Relaxed crystal structures

Mg(BF4)2 (P-3m1), relaxed in r2SCAN:
{"group": "P-3m1", "cell": {"a": 5.095, "c": 5.682}, "sites": [["Mg", "1a", 0, 0, 0], ["B", "2d", "1/3", "2/3", 0.2906], ["F", "2d", "1/3", "2/3", 0.5275], ["F", "6i", 0.1837, 0.8163, 0.1985]]}

Mg(BF4)2 (R-3), relaxed in r2SCAN:
{"group": "R-3", "cell": {"a": 4.873, "c": 19.863}, "sites": [["Mg", "3a", 0, 0, 0], ["B", "6c", 0, 0, 0.2496], ["F", "6c", 0, 0, 0.1825], ["F", "18f", 0.7209, 0.6276, 0.0566]]}

MgB2H2F6 (P-3), relaxed in r2SCAN:
{"group": "P-3", "cell": {"a": 4.819, "c": 6.346}, "sites": [["Mg", "1a", 0, 0, 0], ["B", "2d", "1/3", "2/3", 0.2693], ["H", "2d", "1/3", "2/3", 0.4569], ["F", "6g", 0.2805, 0.3699, 0.1818]]}

MgB2H2F6 (R-3), relaxed in r2SCAN:
{"group": "R-3", "cell": {"a": 4.797, "c": 19.924}, "sites": [["Mg", "3a", 0, 0, 0], ["B", "6c", 0, 0, 0.2475], ["H", "6c", 0, 0, 0.1877], ["F", "18f", 0.7148, 0.6297, 0.058]]}

MgB2H2F6 (P1), relaxed in r2SCAN:
{"group": "P1", "cell": {"a": 4.808, "b": 4.824, "c": 6.283, "alpha": 89.36, "beta": 90.33, "gamma": 119.24}, "sites": [["Mg", "1a", 0, 0, 0], ["B", "1a", 0.3352, 0.6671, 0.272], ["B", "1a", 0.6841, 0.3288, 0.7467], ["F", "1a", 0.3466, 0.6577, 0.4845], ["F", "1a", 0.2725, 0.3734, 0.1799], ["F", "1a", 0.6279, 0.9078, 0.1835], ["F", "1a", 0.0918, 0.7311, 0.1981], ["F", "1a", 0.7383, 0.633, 0.8259], ["F", "1a", 0.372, 0.1, 0.8268], ["H", "1a", 0.8862, 0.2762, 0.8334], ["H", "1a", 0.6931, 0.3266, 0.5574]]}
